Relaxed structures from a DFT study of a vacancy of Ga next to interstitial H in GaN (P63mc)

They can include metastable forms, forms that only their symmetry keeps from distorting, and reference structures, such as a clean host or a free molecule. Many lattices were held, and may come from another functional. Learned potentials proposed many of the starting structures, and made any amorphous part.

A supercell with the defect (77 Ga, 1 H and 78 N atoms, charge +1, net moment 3 μB), relaxed in HSE06:
156
Lattice="11.1438 -2.7574 5.1846 -1.592 -8.2721 10.3692 6.3679 -5.5148 -10.3692" pbc="T T T"
N 7.96 -6.433 -8.416
Ga 6.367 -7.353 -7.778
N 6.37 -7.351 -5.824
N 9.551 -7.353 -5.822
N 12.735 -7.353 -5.817
N 4.776 -4.593 -5.823
Ga 6.381 -9.186 -5.185
Ga 4.787 -6.425 -5.183
Ga 7.961 -6.432 -5.184
Ga 11.142 -6.441 -5.177
N 6.371 -9.189 -3.231
N 9.552 -9.19 -3.232
N 12.738 -9.191 -3.232
N 15.92 -9.19 -3.231
N 4.775 -6.434 -3.23
N 7.96 -6.434 -3.23
N 11.143 -6.436 -3.227
N 3.186 -3.676 -3.233
N 6.368 -3.679 -3.23
Ga 4.79 -10.113 -2.588
Ga 7.961 -10.109 -2.599
Ga 11.145 -10.103 -2.625
Ga 14.331 -10.109 -2.598
Ga 6.369 -7.35 -2.592
Ga 12.736 -7.351 -2.593
Ga 15.918 -7.353 -2.592
Ga 9.55 -7.35 -2.594
Ga 4.776 -4.595 -2.593
Ga 7.959 -4.597 -2.593
N 11.146 -10.042 -0.66
N 6.355 -12.868 -0.642
N 4.776 -10.109 -0.637
N 7.958 -10.104 -0.639
N 14.332 -10.103 -0.639
N 3.183 -7.352 -0.633
N 6.368 -7.35 -0.638
N 9.553 -7.352 -0.639
N 12.737 -7.353 -0.639
N 4.775 -4.598 -0.639
N 7.962 -4.597 -0.639
N 11.148 -4.599 -0.64
N 3.178 -1.847 -0.641
H 11.148 -11.011 -0.334
Ga 4.763 -11.946 0.001
Ga 7.909 -11.915 0.022
Ga 14.379 -11.914 0.023
Ga 3.188 -9.187 0.007
Ga 6.36 -9.182 0.002
Ga 9.526 -9.172 0.01
Ga 12.766 -9.172 0.011
Ga 4.777 -6.433 0.003
Ga 7.959 -6.432 -0.001
Ga 11.146 -6.433 0
Ga 14.33 -6.429 -0.002
Ga 3.182 -3.687 0.001
Ga 6.368 -3.693 0.001
Ga 9.558 -3.69 -0.001
Ga 1.589 -0.921 0
N 9.551 -14.716 1.959
N 4.772 -11.948 1.952
N 7.951 -11.944 1.958
N 14.336 -11.943 1.96
N 3.184 -9.191 1.957
N 6.369 -9.191 1.955
N 9.548 -9.186 1.954
N 12.741 -9.186 1.955
N 1.591 -6.434 1.959
N 4.776 -6.434 1.957
N 7.958 -6.433 1.953
N 11.145 -6.434 1.953
N 3.184 -3.68 1.954
N 6.367 -3.676 1.955
N 9.554 -3.68 1.952
N 11.144 -11.946 2.213
Ga 6.353 -12.871 2.596
Ga 9.499 -12.898 2.606
Ga 12.788 -12.898 2.607
Ga 4.775 -10.111 2.589
Ga 7.958 -10.105 2.602
Ga 14.332 -10.104 2.605
Ga 11.144 -10.047 2.614
Ga 3.183 -7.353 2.593
Ga 6.367 -7.352 2.591
Ga 9.55 -7.341 2.593
Ga 12.74 -7.341 2.594
Ga 1.59 -4.596 2.59
Ga 4.776 -4.597 2.593
Ga 7.96 -4.595 2.59
Ga 11.147 -4.596 2.592
Ga 3.173 -1.848 2.596
Ga 6.367 -1.846 2.607
N 14.325 -15.627 4.545
N 6.367 -12.867 4.547
N 1.589 -10.111 4.541
N 4.777 -10.114 4.54
N 7.963 -10.111 4.548
N 3.184 -7.354 4.549
N 6.37 -7.353 4.549
N 9.554 -7.352 4.543
N 12.735 -7.354 4.546
N 1.595 -4.594 4.542
N 7.962 -4.592 4.542
N 11.145 -4.595 4.545
N 9.544 -12.873 4.555
N 12.742 -12.872 4.555
N 11.143 -10.102 4.56
N 4.777 -4.596 4.55
Ga 12.735 -14.713 5.192
Ga 4.775 -11.948 5.184
Ga 7.953 -11.947 5.191
Ga 11.142 -11.949 5.183
Ga 3.184 -9.199 5.17
Ga 6.366 -9.197 5.173
Ga 9.546 -9.185 5.192
Ga 12.74 -9.187 5.195
Ga 1.586 -6.431 5.17
Ga 4.776 -6.435 5.169
Ga 7.966 -6.429 5.172
Ga 11.145 -6.432 5.184
Ga 3.184 -3.676 5.181
Ga 6.372 -3.678 5.182
Ga 9.554 -3.678 5.185
N 12.735 -14.707 7.14
N 7.959 -11.95 7.141
N 11.142 -11.949 7.134
N 3.186 -9.2 7.124
N 6.366 -9.201 7.126
N 9.548 -9.189 7.143
N 1.586 -6.428 7.125
N 4.776 -6.433 7.149
N 7.966 -6.428 7.126
N 11.145 -6.433 7.137
Ga 3.178 -7.357 7.714
Ga 6.373 -7.357 7.715
Ga 9.552 -12.868 7.775
Ga 12.733 -12.867 7.773
Ga 1.592 -10.111 7.771
Ga 4.775 -10.115 7.768
Ga 7.959 -10.113 7.774
Ga 11.141 -10.112 7.774
Ga -0.001 -7.353 7.77
Ga 9.554 -7.35 7.773
N 2.971 -7.474 9.648
N 6.582 -7.474 9.649
N 4.776 -10.12 9.729
N 7.966 -10.12 9.73
N 11.141 -10.112 9.727
N 9.565 -7.352 9.73
Ga 11.145 -11.949 10.367
Ga 3.189 -9.249 10.392
Ga 6.364 -9.249 10.392
Ga 9.555 -9.193 10.368
N 11.146 -11.948 12.322
N 6.368 -9.201 12.329
N 9.55 -9.19 12.322
Ga 7.969 -10.122 12.964
